Relaxed structures: β-Al0.5In0.25Ga1.25O3/β-Al1.5Ga0.5O3 on β-Al0.25Ga1.75O3(010)

Each layer is strained to the substrate's lattice, and an alloy is one ordered cell. In a superlattice, the layers' middles were held while the interfaces relaxed.

A superlattice of the two layers (Al28Ga24In4O84), relaxed in r2SCAN:
140
Lattice="5.785 0 0 -2.9179 11.8439 0 0 0 20.8756" pbc="T T T"
O 0.177 1.838 0.045
O 0.068 5.978 0.035
Al -0.053 7.893 0.026
O 0.088 9.834 0.039
Al -1.488 10.754 0.047
Ga 4.325 1.005 0.054
O 2.672 1.89 0.056
O 2.84 6.128 0.089
O 2.686 9.978 0.057
O 1.463 3.745 1.543
O 4.355 3.896 1.531
Ga 0.046 4.934 1.544
O -1.223 7.957 1.5
O 1.291 8.099 1.495
Al 1.493 9.994 1.547
O -1.465 11.748 1.505
Al 1.307 1.767 1.559
Ga 2.91 7.197 1.56
O 1.355 11.814 1.562
Ga 4.305 0.999 3.08
O 0.172 1.791 3.072
O 2.661 1.877 3.072
In 2.96 4.039 3.057
O 0.1 5.953 3.076
O 2.872 6.155 3.07
Ga -0.071 7.89 3.059
O 0.148 9.854 3.071
O 2.659 9.899 3.069
Ga -1.497 10.764 3.059
Al 1.287 1.766 4.594
O 1.453 3.732 4.594
O 4.337 3.902 4.594
Ga 0.035 4.919 4.594
Ga 2.901 7.159 4.594
O -1.253 7.963 4.594
O 1.308 8.094 4.594
Al 1.5 9.992 4.594
O -1.467 11.771 4.594
O 1.364 11.81 4.594
Ga 4.305 0.985 6.126
O 0.167 1.796 6.126
O 2.663 1.873 6.126
In 2.954 4.025 6.126
O 0.096 5.943 6.126
O 2.864 6.144 6.126
Ga -0.065 7.887 6.126
O 0.147 9.853 6.126
O 2.655 9.911 6.126
Ga -1.496 10.758 6.126
Al 1.298 1.781 7.648
Ga 0.036 4.904 7.649
Ga 2.9 7.17 7.642
O 1.467 3.733 7.669
O 4.332 3.889 7.675
O -1.252 7.966 7.66
O 1.301 8.093 7.661
Al 1.494 9.989 7.653
O -1.466 11.781 7.654
O 1.363 11.813 7.657
O 2.845 6.133 9.143
Ga 4.32 0.996 9.178
O 0.176 1.831 9.184
O 2.67 1.885 9.179
In 2.972 4.035 9.235
O 0.064 5.899 9.193
Ga -0.078 7.858 9.202
O 0.146 9.845 9.19
O 2.651 9.931 9.174
Ga -1.492 10.766 9.181
O 4.278 0.016 10.732
Al 1.336 1.788 10.687
Ga 0.012 4.866 10.726
Ga 2.888 7.08 10.706
O -1.264 7.912 10.737
O 1.3 8.068 10.739
Al 1.492 10.004 10.686
O -1.437 11.77 10.724
O 1.522 3.766 10.823
O 4.233 3.94 10.889
O 2.822 5.904 12.129
Al 4.338 1.056 12.158
O 0.168 1.807 12.162
O 2.777 2.007 12.169
Al 2.936 3.983 12.222
O 0.068 5.987 12.17
Al -0.062 7.87 12.181
O 0.085 9.82 12.168
O 2.692 9.982 12.154
Al -1.485 10.755 12.162
O 4.278 0.07 13.621
Al 1.375 1.803 13.611
O 1.574 3.804 13.63
Ga -0.017 4.847 13.612
Ga 2.883 7.003 13.609
O -1.268 7.871 13.623
O 1.295 8.045 13.624
Al 1.489 10.025 13.617
O -1.414 11.758 13.615
O 4.134 3.984 13.65
Al 4.347 1.074 15.072
O 0.175 1.843 15.072
O 2.778 2.023 15.072
Al 2.936 3.998 15.072
O 2.818 5.892 15.072
O 0.049 5.952 15.072
Al -0.069 7.845 15.072
O 0.089 9.821 15.072
O 2.692 10.001 15.072
Al -1.48 10.77 15.072
O 4.278 0.075 16.523
Al 1.381 1.821 16.523
O 1.575 3.801 16.523
O 4.133 3.97 16.523
Ga -0.017 4.834 16.523
Ga 2.884 7.01 16.523
O -1.266 7.874 16.523
O 1.292 8.043 16.523
Al 1.487 10.023 16.523
O -1.411 11.769 16.523
Al 2.933 3.997 17.927
Al 4.339 1.067 17.975
O 0.176 1.799 17.974
O 2.774 2.006 17.981
O 2.827 5.922 18.01
O 0.074 5.996 17.951
Al -0.064 7.872 17.965
O 0.087 9.822 17.965
O 2.696 9.976 17.979
Al -1.484 10.764 17.978
O 4.249 3.951 19.24
O 1.519 3.781 19.299
O 4.271 0.016 19.387
Al 1.346 1.774 19.434
Ga 0.019 4.898 19.406
Ga 2.902 7.105 19.426
O -1.233 7.91 19.437
O 1.289 8.077 19.439
Al 1.491 10.01 19.445
O -1.439 11.733 19.451
In 2.971 4.041 20.87
